Relaxed crystal structures

Ca3TaO6 (R-3), relaxed in HSE06:
{"group": "R-3", "cell": {"a": 9.48, "c": 11.117}, "sites": [["Ca", "18f", 0.0394, 0.2682, 0.2067], ["Ta", "3a", 0, 0, 0], ["Ta", "3b", 0, 0, 0.5], ["O", "18f", 0.0256, 0.1782, 0.8926], ["O", "18f", 0.0282, 0.1896, 0.4041]]}

Ca2Ta2O7 (Imma), relaxed in HSE06:
{"group": "Imma", "cell": {"a": 7.336, "b": 10.371, "c": 7.495}, "sites": [["Ca", "4a", 0, 0, 0], ["Ca", "4d", 0.25, 0.25, 0.75], ["Ta", "4b", 0, 0, 0.5], ["Ta", "4c", 0.25, 0.25, 0.25], ["O", "4e", 0, 0.25, 0.1611], ["O", "8h", 0, 0.4055, 0.7302], ["O", "16j", 0.2015, 0.3824, 0.431]]}
